Relaxed surfaces of TiGe2 (Fddd)

Miller indices refer to the conventional cell with roughly a = 5.0 Å, b = 8.6 Å, c = 8.8 Å. A slab's termination, or an adsorbate's site, needn't be the most stable one. Unless it was free, the lattice is the bulk crystal's, which may come from another functional.

A (131) slab with H added as an adsorbate (32 Ge, 1 H and 16 Ti atoms), relaxed in r2SCAN with the first 24 atoms held:
49
Lattice="3.7606 7.8349 0 -6.337 7.8349 0 0 0 22.5131" pbc="T T F"
Ge -5.073 9.96 6.01
Ge -0.024 9.96 6.01
Ge -1.345 7.442 6.123
Ge -2.633 15.277 6.123
Ti -2.489 4.801 6.317
Ti -3.777 12.636 6.317
Ge 0.025 5.306 6.405
Ge -1.264 13.141 6.405
Ge -1.282 2.516 6.696
Ge -2.57 10.351 6.696
Ti -3.826 7.774 6.822
Ti 1.223 7.774 6.822
Ge 1.226 3.717 8.392
Ge -0.062 11.552 8.392
Ti 0.014 1.111 8.494
Ge -2.457 6.375 8.523
Ge 2.592 6.375 8.523
Ti -1.274 8.946 8.494
Ti -1.267 4.115 9.044
Ti -2.555 11.95 9.044
Ge -5.009 6.729 9.105
Ge 0.039 6.729 9.105
Ge -3.806 9.39 9.08
Ge 1.243 9.39 9.08
Ge -0.03 2.75 10.916
Ti -3.755 5.389 10.937
Ge 2.512 7.935 10.935
Ge -1.319 10.577 10.92
Ti 1.279 5.35 10.979
Ge -2.519 7.964 10.968
Ti -5.074 8.341 11.466
Ge -3.874 10.915 11.479
Ge 1.175 10.964 11.489
Ge -2.527 13.594 11.535
Ge -1.212 5.793 11.618
Ti 0.016 8.367 11.553
Ti -1.259 1.696 13.173
Ge -3.777 7.011 13.338
Ti -2.548 9.682 13.34
Ge -1.215 12.142 13.313
Ge 1.322 6.929 13.355
Ge -0.008 4.172 13.499
Ti -2.526 4.734 13.704
Ti -3.785 12.385 13.736
Ge -5.098 9.764 13.881
Ge 0.064 9.929 13.925
Ge -1.266 7.395 13.996
Ge -2.534 15.19 14.048
H -2.85 11.035 14.647

A (131) slab with H added as an adsorbate (32 Ge, 1 H and 16 Ti atoms), relaxed in r2SCAN with the first 24 atoms held:
49
Lattice="3.7606 7.8349 0 -6.337 7.8349 0 0 0 22.5131" pbc="T T F"
Ge -5.073 9.96 6.01
Ge -0.024 9.96 6.01
Ge -1.345 7.442 6.123
Ge -2.633 15.277 6.123
Ti -2.489 4.801 6.317
Ti -3.777 12.636 6.317
Ge 0.025 5.306 6.405
Ge -1.264 13.141 6.405
Ge -1.282 2.516 6.696
Ge -2.57 10.351 6.696
Ti -3.826 7.774 6.822
Ti 1.223 7.774 6.822
Ge 1.226 3.717 8.392
Ge -0.062 11.552 8.392
Ti 0.014 1.111 8.494
Ge -2.457 6.375 8.523
Ge 2.592 6.375 8.523
Ti -1.274 8.946 8.494
Ti -1.267 4.115 9.044
Ti -2.555 11.95 9.044
Ge -5.009 6.729 9.105
Ge 0.039 6.729 9.105
Ge -3.806 9.39 9.08
Ge 1.243 9.39 9.08
Ge -0.03 2.749 10.909
Ge -2.533 7.929 10.922
Ge 2.504 7.919 10.935
Ge -1.328 10.566 10.907
Ti -3.792 5.357 10.955
Ti 1.266 5.363 10.998
Ge -1.247 5.701 11.493
Ti -5.072 8.365 11.482
Ge -3.867 10.922 11.503
Ge 1.165 10.932 11.477
Ti -0.028 8.354 11.605
Ge -2.526 13.578 11.592
Ti -1.192 1.708 13.182
Ti -2.446 9.509 13.245
Ge -3.83 6.949 13.254
Ge 1.327 6.972 13.364
Ge 0 4.153 13.534
Ge -1.313 12.073 13.629
Ti -2.536 4.711 13.667
Ti -3.843 12.513 13.693
Ge 0.131 10.015 13.828
Ge -1.317 7.148 13.901
Ge -4.95 9.852 13.886
Ge -2.523 15.226 14.036
H -1.76 8.493 14.816

A (131) slab with H added as an adsorbate (32 Ge, 1 H and 16 Ti atoms), relaxed in r2SCAN with the first 24 atoms held:
49
Lattice="3.7606 7.8349 0 -6.337 7.8349 0 0 0 22.5131" pbc="T T F"
Ge -5.073 9.96 6.01
Ge -0.024 9.96 6.01
Ge -1.345 7.442 6.123
Ge -2.633 15.277 6.123
Ti -2.489 4.801 6.317
Ti -3.777 12.636 6.317
Ge 0.025 5.306 6.405
Ge -1.264 13.141 6.405
Ge -1.282 2.516 6.696
Ge -2.57 10.351 6.696
Ti -3.826 7.774 6.822
Ti 1.223 7.774 6.822
Ge 1.226 3.717 8.392
Ge -0.062 11.552 8.392
Ti 0.014 1.111 8.494
Ge -2.457 6.375 8.523
Ge 2.592 6.375 8.523
Ti -1.274 8.946 8.494
Ti -1.267 4.115 9.044
Ti -2.555 11.95 9.044
Ge -5.009 6.729 9.105
Ge 0.039 6.729 9.105
Ge -3.806 9.39 9.08
Ge 1.243 9.39 9.08
Ge -0.041 2.736 10.901
Ti 1.271 5.351 10.94
Ge -2.535 7.923 10.916
Ge 2.505 7.923 10.929
Ge -1.325 10.577 10.896
Ti -3.779 5.392 11.018
Ge -1.222 5.7 11.543
Ti -5.06 8.37 11.517
Ge -3.88 10.95 11.471
Ge 1.155 10.924 11.477
Ti -0.033 8.357 11.621
Ge -2.528 13.603 11.608
Ti -1.229 1.702 13.201
Ti -2.548 9.566 13.159
Ge 1.301 6.91 13.286
Ge -3.804 6.991 13.396
Ge -0.056 4.215 13.589
Ge -1.343 12.051 13.615
Ti -2.583 4.68 13.653
Ti -3.869 12.498 13.688
Ge -5.02 9.891 13.874
Ge 0.075 9.983 13.854
Ge -1.337 7.289 13.97
Ge -2.55 15.211 14.027
H -1.016 7.425 15.48

A (131) slab with N added as an adsorbate (32 Ge, 1 N and 16 Ti atoms), relaxed in r2SCAN with the first 24 atoms held:
49
Lattice="3.7606 7.8349 0 -6.337 7.8349 0 0 0 22.5131" pbc="T T F"
Ge -5.073 9.96 6.01
Ge -0.024 9.96 6.01
Ge -1.345 7.442 6.123
Ge -2.633 15.277 6.123
Ti -2.489 4.801 6.317
Ti -3.777 12.636 6.317
Ge 0.025 5.306 6.405
Ge -1.264 13.141 6.405
Ge -1.282 2.516 6.696
Ge -2.57 10.351 6.696
Ti -3.826 7.774 6.822
Ti 1.223 7.774 6.822
Ge 1.226 3.717 8.392
Ge -0.062 11.552 8.392
Ti 0.014 1.111 8.494
Ge -2.457 6.375 8.523
Ge 2.592 6.375 8.523
Ti -1.274 8.946 8.494
Ti -1.267 4.115 9.044
Ti -2.555 11.95 9.044
Ge -5.009 6.729 9.105
Ge 0.039 6.729 9.105
Ge -3.806 9.39 9.08
Ge 1.243 9.39 9.08
Ge -0.005 2.768 10.921
Ge 2.527 7.947 10.918
Ge -1.285 10.593 10.893
Ti -3.759 5.376 10.964
Ti 1.27 5.374 10.956
Ge -2.531 7.963 10.96
Ge -3.826 10.965 11.441
Ti 0.014 8.359 11.512
Ge 1.201 10.957 11.502
Ge -1.224 5.779 11.585
Ti -5.059 8.367 11.555
Ge -2.528 13.63 11.584
Ti -1.237 1.667 13.182
Ge 1.291 6.969 13.346
Ge -1.219 12.09 13.276
Ge -0.027 4.241 13.416
Ge -3.805 6.948 13.362
Ti -2.568 9.666 13.355
Ti -2.537 4.732 13.723
Ti -3.77 12.338 13.823
Ge 0.092 9.866 13.925
Ge -1.245 7.35 13.953
Ge -5.218 9.729 13.989
Ge -2.631 15.024 14.155
N -3.68 10.576 14.635

A (131) slab with N added as an adsorbate (32 Ge, 1 N and 16 Ti atoms), relaxed in r2SCAN with the first 24 atoms held:
49
Lattice="3.7606 7.8349 0 -6.337 7.8349 0 0 0 22.5131" pbc="T T F"
Ge -5.073 9.96 6.01
Ge -0.024 9.96 6.01
Ge -1.345 7.442 6.123
Ge -2.633 15.277 6.123
Ti -2.489 4.801 6.317
Ti -3.777 12.636 6.317
Ge 0.025 5.306 6.405
Ge -1.264 13.141 6.405
Ge -1.282 2.516 6.696
Ge -2.57 10.351 6.696
Ti -3.826 7.774 6.822
Ti 1.223 7.774 6.822
Ge 1.226 3.717 8.392
Ge -0.062 11.552 8.392
Ti 0.014 1.111 8.494
Ge -2.457 6.375 8.523
Ge 2.592 6.375 8.523
Ti -1.274 8.946 8.494
Ti -1.267 4.115 9.044
Ti -2.555 11.95 9.044
Ge -5.009 6.729 9.105
Ge 0.039 6.729 9.105
Ge -3.806 9.39 9.08
Ge 1.243 9.39 9.08
Ge -0.046 2.763 10.933
Ti -3.772 5.368 10.944
Ge -2.54 7.909 10.907
Ge 2.518 7.948 10.946
Ge -1.319 10.602 10.927
Ti 1.281 5.392 10.968
Ti -0.04 8.338 11.457
Ti -5.059 8.365 11.468
Ge 1.171 10.922 11.493
Ge -3.882 10.964 11.498
Ge -1.217 5.733 11.597
Ge -2.483 13.621 11.66
Ti -2.5 9.501 13.134
Ge -3.771 7.043 13.3
Ge 1.292 7.023 13.332
Ti -1.251 1.825 13.378
Ge -1.273 11.896 13.567
Ge 0.162 4.334 13.674
Ti -2.525 4.66 13.713
Ti -3.751 12.572 13.708
Ge -4.915 9.819 13.848
Ge -0.048 9.548 13.992
Ge -2.572 15.138 14.039
Ge -1.306 7.255 14.061
N -1.323 3.462 14.457

A (131) slab (32 Ge and 16 Ti atoms), relaxed in r2SCAN with the first 24 atoms held:
48
Lattice="3.7606 7.8349 0 -6.337 7.8349 0 0 0 22.5131" pbc="T T F"
Ge -5.073 9.96 6.01
Ge -0.024 9.96 6.01
Ge -1.345 7.442 6.123
Ge -2.633 15.277 6.123
Ti -2.489 4.801 6.317
Ti -3.777 12.636 6.317
Ge 0.025 5.306 6.405
Ge -1.264 13.141 6.405
Ge -1.282 2.516 6.696
Ge -2.57 10.351 6.696
Ti -3.826 7.774 6.822
Ti 1.223 7.774 6.822
Ge 1.226 3.717 8.392
Ge -0.062 11.552 8.392
Ti 0.014 1.111 8.494
Ge -2.457 6.375 8.523
Ge 2.592 6.375 8.523
Ti -1.274 8.946 8.494
Ti -1.267 4.115 9.044
Ti -2.555 11.95 9.044
Ge -5.009 6.729 9.105
Ge 0.039 6.729 9.105
Ge -3.806 9.39 9.08
Ge 1.243 9.39 9.08
Ge -0.038 2.755 10.912
Ge -2.528 7.928 10.931
Ge 2.521 7.93 10.927
Ge -1.327 10.592 10.912
Ti -3.78 5.372 10.978
Ti 1.269 5.373 10.973
Ti -5.06 8.371 11.515
Ti -0.011 8.373 11.504
Ge -3.88 10.944 11.481
Ge 1.17 10.942 11.481
Ge -1.225 5.765 11.614
Ge -2.513 13.608 11.62
Ti -1.23 1.713 13.194
Ti -2.521 9.552 13.191
Ge -3.758 6.974 13.319
Ge 1.285 6.978 13.308
Ge -0.035 4.179 13.6
Ge -1.321 12.013 13.59
Ti -2.572 4.676 13.686
Ti -3.859 12.514 13.686
Ge -5.001 9.874 13.89
Ge 0.048 9.869 13.89
Ge -1.247 7.38 14.002
Ge -2.55 15.197 14.004

A (010) slab (16 Ge and 8 Ti atoms), relaxed in r2SCAN:
24
Lattice="5.0315 0 0 -2.5157 4.3774 0 0 0 31.1989" pbc="T T F"
Ge -0.629 1.094 7.474
Ti 0.629 3.283 8.213
Ge 1.887 1.094 8.626
Ge -1.887 3.283 9.317
Ti -0.629 1.094 10.275
Ge 0.629 3.283 10.948
Ge 1.887 1.094 11.618
Ti -1.887 3.283 12.31
Ge -0.629 1.094 13.083
Ge 0.629 3.283 13.814
Ti 1.887 1.094 14.538
Ge -1.887 3.283 15.225
Ge -0.629 1.094 15.974
Ti 0.629 3.283 16.661
Ge 1.887 1.094 17.385
Ge -1.887 3.283 18.116
Ti -0.629 1.094 18.889
Ge 0.629 3.283 19.581
Ge 1.887 1.094 20.251
Ti -1.887 3.283 20.924
Ge -0.629 1.094 21.882
Ge 0.629 3.283 22.573
Ti 1.887 1.094 22.986
Ge -1.887 3.283 23.725

A (101) slab (20 Ge and 10 Ti atoms), relaxed in r2SCAN:
30
Lattice="5.0488 0 0 0 8.6179 0 0 0 23.4247" pbc="T T F"
Ge 1.191 1.592 7.269
Ge 3.503 3.741 7.337
Ge 0.979 4.877 7.337
Ge 3.715 7.026 7.269
Ti 3.749 1.068 7.485
Ti 1.224 7.55 7.485
Ge 2.511 2.504 9.503
Ti 0.027 3.225 9.475
Ti 2.552 5.393 9.475
Ge 5.036 6.114 9.503
Ge 0.069 0.369 9.555
Ge 2.593 8.249 9.555
Ti 1.28 1.081 11.712
Ge 3.804 1.832 11.712
Ge 1.28 3.941 11.712
Ge 3.804 4.677 11.712
Ge 1.28 6.786 11.712
Ti 3.804 7.537 11.712
Ge 2.49 0.369 13.869
Ge 0.048 2.504 13.921
Ti 2.532 3.225 13.95
Ti 0.007 5.393 13.95
Ge 2.572 6.114 13.921
Ge 5.015 8.249 13.869
Ti 3.859 1.068 15.94
Ti 1.335 7.55 15.94
Ge 4.105 3.741 16.088
Ge 1.58 4.877 16.088
Ge 1.369 1.592 16.155
Ge 3.893 7.026 16.155
